Relaxed structures from a DFT study of an O vacancy near the interface of orthorhombic Hf0.5Zr0.5O2(100) on amorphous SiO2

They can include metastable forms and reference structures, such as a clean host or a free molecule. Learned potentials proposed many of the starting structures, and made any amorphous part.

A periodic cell (Hf50O347Si74Zr50), relaxed in HSE06:
521
Lattice="11.3553 11.343 0 -11.2586 11.343 0 0 0 25.8547" pbc="T T T"
O -1.612 7.973 0.018
O -1.566 19.316 0.029
O -0.101 10.246 0.054
O -0.052 21.586 0.061
O 2.888 5.992 0.165
O -6.346 7.641 0.242
O 4.963 7.639 0.243
O -4.512 12.4 0.188
O 6.795 12.401 0.184
O 2.935 17.336 0.163
O 0.354 6.774 0.319
O -4.034 8.841 0.257
O 7.275 8.838 0.267
O -1.943 13.225 0.291
O 9.364 13.222 0.287
O 0.402 18.118 0.326
O -8.851 10.915 0.382
O 2.455 10.915 0.38
O -6.353 15.472 0.419
O 4.953 15.473 0.413
Zr -2.188 4.116 0.959
Hf 1.1 4.967 0.96
Zr -8.844 13.168 0.963
Zr 2.463 13.169 0.963
Zr -2.14 15.46 0.966
Hf 1.149 16.311 0.966
Hf -7.746 9.287 1.066
Hf 3.564 9.288 1.065
Zr -0.008 8.584 1.204
Zr 0.035 19.926 1.215
Zr 4.655 5.835 1.31
Zr -4.471 10.68 1.289
Zr 6.838 10.682 1.291
Zr 4.698 17.177 1.307
Hf -3.078 7.389 1.403
Hf -0.794 11.939 1.444
Hf 10.511 11.938 1.445
Hf -5.343 14.12 1.378
Hf 5.965 14.121 1.371
Hf -3.029 18.73 1.417
O -0.394 3.705 1.849
O -2.514 10.743 1.755
O 8.793 10.741 1.759
O -7.015 12.954 1.792
O 4.292 12.957 1.793
O -4.714 6.2 1.877
O 1.864 8.454 1.891
O -0.345 15.046 1.853
O -4.663 17.539 1.889
O 1.909 19.794 1.894
O 2.018 3.401 2.448
O -5.99 10.085 2.41
O 5.325 10.087 2.415
O -3.567 14.662 2.446
O 2.068 14.742 2.449
O 7.738 14.666 2.437
O 0.931 1.086 2.464
O 0.982 12.427 2.459
O -2.418 5.606 2.59
O -1.401 7.923 2.561
O -2.369 16.944 2.603
O -1.352 19.263 2.575
O 3.208 5.58 2.662
O -7.154 7.912 2.667
O 4.159 7.914 2.667
O -0.275 10.223 2.69
O 3.249 16.923 2.66
O -0.23 21.568 2.7
O -4.782 12.36 2.758
O 6.526 12.365 2.754
O 0.709 6.147 2.935
O 0.753 17.485 2.944
O -3.821 8.694 2.954
O 7.49 8.689 2.967
O -8.293 10.743 3.034
O 3.023 10.744 3.032
O -5.96 15.383 3.015
O 5.343 15.389 3.006
O -1.513 1.627 3.108
O -1.464 12.966 3.116
Zr 0.257 2.846 3.621
Zr 2.426 7.321 3.619
Zr -6.669 11.849 3.621
Zr 4.646 11.854 3.623
Zr 0.308 14.19 3.623
Zr 2.467 18.665 3.623
Zr -4.246 5.115 3.658
Zr -2.041 9.688 3.719
Zr 9.268 9.688 3.734
Zr -4.192 16.452 3.676
Hf 3.433 4.076 4.024
Hf -1 6.294 4.018
Hf -5.656 8.59 3.965
Hf 5.654 8.59 3.972
Hf -10.05 10.879 3.989
Hf 1.266 10.874 3.978
Hf -3.31 13.152 4.03
Hf 8.002 13.154 4.028
Hf 3.481 15.418 4.024
Hf -0.954 17.627 4.038
O -0.957 4.243 4.525
O -5.466 6.538 4.477
O 5.845 6.537 4.485
O 1.273 8.791 4.504
O -3.187 11.103 4.536
O 8.112 11.104 4.536
O -7.743 13.335 4.471
O 3.563 13.334 4.476
O -0.906 15.573 4.542
O 1.312 20.14 4.511
O 0.515 1.282 5.03
O -6.234 10.343 5.029
O 5.069 10.346 5.033
O 0.571 12.618 5.019
O 2.762 5.817 5.123
O -1.729 8.088 5.051
O -3.95 14.893 5.077
O 7.353 14.903 5.061
O 2.815 17.158 5.122
O -1.68 19.431 5.063
O 1.687 3.55 5.235
O -2.827 5.824 5.224
O 1.736 14.892 5.237
O -2.772 17.155 5.243
O -7.349 8.08 5.269
O 3.962 8.08 5.271
O -0.576 10.357 5.256
O -5.055 12.633 5.35
O 6.253 12.636 5.347
O -0.536 21.718 5.279
O 0.196 6.532 5.711
O -4.328 8.829 5.66
O 6.978 8.827 5.67
O -8.821 11.098 5.713
O 2.471 11.095 5.721
O -6.563 15.611 5.715
O 4.747 15.614 5.713
O 0.254 17.881 5.718
O -2.08 13.357 5.782
O 9.231 13.375 5.755
Zr -2.195 4.085 6.302
Zr 4.578 6.347 6.288
Zr 0.089 8.617 6.266
Zr -4.448 10.886 6.291
Zr 6.859 10.888 6.293
Zr -8.95 13.144 6.286
Zr 2.352 13.149 6.296
Zr -2.13 15.388 6.349
Zr 4.631 17.692 6.285
Zr 0.13 19.972 6.275
Hf -3.179 7.434 6.59
Hf -7.653 9.684 6.613
Hf 3.651 9.685 6.613
Hf -0.882 11.95 6.567
Hf 10.416 11.979 6.614
Hf -3.132 18.764 6.593
Hf 1.37 5.138 6.661
Hf -5.402 14.224 6.669
Hf 5.909 14.226 6.667
Hf 1.432 16.486 6.664
O -4.876 6.258 7.115
O 1.932 8.567 7.13
O -4.832 17.592 7.12
O 1.975 19.924 7.138
O -0.359 3.998 7.173
O -2.62 10.868 7.171
O 8.678 10.856 7.184
O -7.126 13.105 7.191
O 4.185 13.101 7.188
O -0.287 15.346 7.182
O 0.826 1.143 7.593
O -1.411 7.97 7.634
O -5.903 10.25 7.649
O 0.816 12.528 7.593
O -1.365 19.308 7.642
O 3.149 5.672 7.694
O 5.401 10.251 7.655
O -3.634 14.771 7.744
O 7.676 14.791 7.719
O 3.203 17.023 7.696
O -2.532 5.704 7.842
O -0.254 10.218 7.805
O -0.224 21.57 7.831
O 1.988 3.408 7.941
O -7.032 7.999 7.871
O 4.273 7.998 7.873
O 2.059 14.746 7.93
O -2.487 17.039 7.858
O -4.741 12.514 7.989
O 6.569 12.518 7.989
O 0.761 6.292 8.334
O -3.779 8.61 8.308
O 7.523 8.59 8.321
O 0.815 17.636 8.339
O -1.531 1.777 8.42
O -8.235 10.841 8.368
O 3.056 10.86 8.358
O -6.011 15.322 8.421
O 5.297 15.322 8.419
Zr -4.364 5.235 8.912
Zr 2.503 7.448 8.881
Zr -2.069 9.774 8.873
Zr 9.224 9.752 8.887
Zr 0.222 14.257 8.949
Zr -4.321 16.584 8.921
Zr 2.556 18.795 8.883
Zr 0.179 2.898 8.95
Zr -6.519 11.997 8.96
Zr 4.789 12 8.96
Hf -10.083 10.838 9.147
Hf 1.213 10.847 9.144
Hf -1.094 6.44 9.176
Hf -1.042 17.783 9.182
Hf -5.591 8.729 9.283
Hf 5.708 8.726 9.289
Hf 3.427 4.055 9.353
Hf -3.335 13.307 9.354
Hf 7.984 13.287 9.353
Hf 3.476 15.398 9.354
O 1.226 8.795 9.65
O -5.589 6.638 9.683
O 5.708 6.634 9.689
O 1.27 20.132 9.658
O -0.982 4.377 9.827
O -0.94 15.734 9.824
O -2.981 11.326 9.954
O 8.312 11.299 9.977
O -7.713 13.331 9.996
O 3.59 13.331 9.996
O 0.65 1.234 10.099
O 0.67 12.582 10.101
O -1.697 8.182 10.219
O -6.124 10.493 10.24
O 5.168 10.49 10.243
O -1.649 19.522 10.233
O 2.735 5.848 10.255
O 2.789 17.193 10.256
O -2.885 5.995 10.396
O -0.58 10.392 10.351
O -3.954 15.078 10.421
O 7.361 15.071 10.408
O -2.841 17.344 10.406
O -0.536 21.742 10.365
O -7.403 8.226 10.546
O 3.899 8.224 10.548
O 1.613 3.562 10.628
O -5.05 12.827 10.64
O 6.251 12.82 10.635
O 1.675 14.909 10.649
O -4.263 8.998 10.93
O 7.028 8.987 10.939
O 0.015 6.58 11.005
O -6.592 15.676 11.049
O 4.725 15.678 11.046
O 0.065 17.922 11.012
O -2.138 2.237 11.139
O -9.027 10.869 11.117
O 2.268 10.875 11.111
O -2.067 13.595 11.088
Zr 4.458 6.431 11.449
Zr 0.131 8.687 11.439
Zr 4.513 17.774 11.443
Zr 0.18 20.032 11.446
Zr -2.259 4.303 11.49
Zr -9.079 12.914 11.512
Zr 2.223 12.921 11.512
Zr -2.208 15.656 11.489
Hf -1.259 11.793 11.632
Zr -4.563 10.996 11.685
Zr 6.739 10.991 11.683
Hf 10.03 11.776 11.665
Hf 1.231 5.287 11.849
Hf -3.066 7.589 11.821
Hf -3.023 18.931 11.835
Hf 1.288 16.634 11.857
O -4.914 6.421 12.146
Hf -5.352 14.422 12.118
Hf 5.957 14.416 12.111
O 6.386 6.411 12.153
O 1.82 8.271 12.283
Hf -7.952 9.526 12.313
Hf 3.351 9.533 12.304
O 1.87 19.611 12.288
O -0.442 4.014 12.516
O -0.394 15.363 12.519
O 0.273 1.507 12.595
O -2.844 11.191 12.572
O 8.451 11.155 12.595
O 0.319 12.858 12.597
O 3.002 5.844 12.828
O 3.062 17.19 12.831
O -1.415 8.216 12.873
O -0.351 10.362 12.925
O -1.365 19.556 12.882
O -0.298 21.701 12.944
O -2.522 5.838 12.982
O -7.795 12.366 12.97
O 3.507 12.362 12.965
O -2.477 17.181 12.99
O -6.14 10.429 13.078
O 5.161 10.425 13.077
O -5.181 12.645 13.141
O 6.123 12.639 13.137
O -6.682 7.778 13.173
O 4.62 7.771 13.178
O -3.801 15.186 13.229
O 7.501 15.192 13.224
O 1.889 3.3 13.274
O 1.936 14.646 13.284
Si 0.279 2.889 13.408
Si 0.326 14.239 13.414
O -4.011 8.334 13.511
O 7.29 8.322 13.525
Si -5.189 7.285 13.559
Si 6.11 7.273 13.566
O -6.731 14.794 13.575
O 4.576 14.785 13.568
O 0.798 5.877 13.766
Si -6.473 11.881 13.782
Si 4.83 11.878 13.779
O 0.859 17.218 13.776
Si -0.975 9.315 14.009
Si -0.924 20.649 14.021
Si -3.49 5.194 14.137
Si -3.442 16.532 14.143
O -8.594 9.885 14.178
O 2.71 9.887 14.171
Si 2.271 6.151 14.317
Si 2.333 17.494 14.322
Si 3.16 3.536 14.385
Si 3.213 14.877 14.386
O -4.809 6.07 14.604
O -4.766 17.401 14.61
O 0.304 8.763 14.806
O 0.357 20.095 14.816
O -0.276 2.683 14.861
O -0.234 14.031 14.864
O -2.105 9.62 15.126
O 9.205 9.614 15.136
O 2.886 4.916 15.169
O 2.523 7.469 15.188
Si 1.873 8.958 15.172
O 2.952 16.259 15.172
O 2.584 18.812 15.195
Si 1.926 20.298 15.18
O -6.507 12.033 15.409
O 4.797 12.03 15.405
O -2.618 5.012 15.48
O -8.397 13.723 15.481
O 2.911 13.722 15.483
O -2.567 16.355 15.486
O -10.904 11.648 15.99
O 0.398 11.65 15.986
Si -0.252 1.779 16.197
Si -0.209 13.123 16.198
O -1.794 7.37 16.45
Si -7.162 13.189 16.37
Si 4.147 13.185 16.37
O -6.202 14.501 16.543
O 5.109 14.496 16.54
O -1.74 18.711 16.461
Si -2.094 8.959 16.622
O -1.759 12.933 16.606
O 9.553 12.935 16.602
Si -2.042 20.299 16.631
Si -1.907 5.785 16.725
O 1.784 9.57 16.69
Si -1.857 17.126 16.732
O 1.835 20.912 16.697
O -0.514 5.028 17.056
Si 0.545 10.505 17.148
O -0.464 16.368 17.063
Si 0.597 21.848 17.153
O 0.536 2.651 17.304
O 0.581 13.991 17.307
O -3.771 14.415 17.343
O 7.539 14.413 17.341
O -3.516 9.157 17.426
O 7.793 9.156 17.434
O -0.855 9.692 17.386
O -0.804 21.036 17.393
Si -5.23 14.926 17.762
Si 6.079 14.923 17.76
O -7.592 12.75 17.875
O 3.716 12.747 17.875
Si -2.563 13.516 17.874
Si 8.749 13.515 17.87
Si -0.228 3.824 18.117
O -2.692 5.58 18.105
Si -0.181 15.164 18.122
O -2.643 16.92 18.11
O -5.176 16.501 18.157
O 6.131 16.498 18.153
O -10.453 11.334 18.513
O 0.852 11.332 18.508
O -1.572 3.105 18.705
O -3.162 12.284 18.71
O 8.152 12.281 18.704
O -1.526 14.447 18.709
Si -4.229 8.918 18.893
Si 7.081 8.917 18.9
Si -3.984 5.812 19.005
Si -3.935 17.155 19.01
O -5.715 14.093 19.056
O 5.595 14.09 19.054
O -5.842 9.061 19.188
O 5.469 9.059 19.193
O 0.661 4.334 19.336
O -4.003 7.383 19.292
O 7.309 7.382 19.299
Si -7.02 13.191 19.345
Si 4.289 13.19 19.345
O 0.707 15.672 19.343
O 1.289 6.891 19.694
O 1.335 18.23 19.697
O -3.514 9.953 19.906
O 7.794 9.955 19.911
Si 0.322 10.935 19.983
Si -2.802 11.393 20.001
Si 8.506 11.396 20.001
Si 0.37 22.276 19.985
O 0.578 9.362 20.059
O -1.232 11.216 20.12
O 10.076 11.218 20.126
O -6.569 11.875 20.138
O 4.74 11.873 20.137
O 0.622 20.702 20.056
O -3.854 5.063 20.423
Si 1.166 5.429 20.376
O -8.215 8.708 20.425
O 3.096 8.707 20.426
O -7.973 13.998 20.394
O 3.337 13.999 20.393
O -3.806 16.403 20.426
Si 1.211 16.769 20.381
Si 1.559 8.223 20.576
Si -6.61 8.79 20.614
Si 4.7 8.79 20.618
Si 1.604 19.565 20.576
O 2.633 5.085 20.92
O 2.677 16.425 20.927
O -10.26 11.75 21.155
O 1.045 11.757 21.151
O -6.184 15.685 21.241
O 5.123 15.687 21.238
O -3.264 12.203 21.294
O 8.04 12.212 21.287
Si 3.56 3.892 21.439
O -6.1 7.447 21.363
O 5.211 7.448 21.368
Si 3.609 15.235 21.44
O 0.195 5.518 21.672
O -6.241 9.938 21.698
O 5.067 9.94 21.702
Si -6.575 11.505 21.718
Si 4.732 11.507 21.718
Si -4.676 15.949 21.705
Si 6.63 15.953 21.702
O 0.237 16.862 21.675
O 1.064 7.939 22.095
O 1.107 19.283 22.096
O -4.026 14.589 22.259
O 7.28 14.594 22.26
O -7.994 11.757 22.387
O 3.311 11.759 22.383
Si -4.018 12.996 22.442
Si 7.288 13.001 22.439
O -5.513 12.399 22.541
O 5.793 12.404 22.54
Si -9.567 11.972 22.58
Si 1.739 11.977 22.576
O -4.797 5.765 22.837
Si 0.463 6.619 22.837
O -4.746 17.104 22.84
Si 0.506 17.964 22.84
Si -5.829 7.015 22.902
Si 5.483 7.013 22.907
O 3.34 3.652 23.031
O 3.394 14.993 23.033
O 1.379 2.103 23.172
O 1.428 13.45 23.17
O 4.111 6.668 23.668
O -0.893 6.758 23.695
O -10.071 10.896 23.693
O 1.236 10.9 23.689
O 4.155 18.013 23.665
O -0.848 18.103 23.703
O -5.125 8.211 23.761
O 6.188 8.208 23.766
O -3.181 12.74 23.806
O 8.126 12.739 23.801
O 1.632 6.22 23.859
O 1.677 17.565 23.86
Si 2.489 2.831 24.144
Si 2.539 14.176 24.145
Si 2.846 6.934 24.676
Si 2.892 18.279 24.674
O -7.96 13.07 24.98
O 3.346 13.069 24.98
O 2.689 8.461 25.174
O 2.735 19.805 25.175
Si -1.105 6.434 25.284
Si -5.417 8.669 25.264
Si 5.896 8.666 25.269
Si -10.161 11.081 25.279
Si 1.146 11.084 25.275
Si -3.326 13.242 25.307
Si 7.982 13.24 25.302
Si -1.057 17.778 25.293
O 1.861 3.566 25.502
O -0.618 4.792 25.544
O 1.911 14.91 25.504
O -0.569 16.136 25.551
O -6.086 10.092 25.651
O 5.225 10.09 25.651
O -3.812 14.741 25.67
O 7.496 14.74 25.662
O 0.593 1.203 25.798
O -2.654 5.888 25.833
O 0.641 12.548 25.795
O -2.606 17.231 25.843
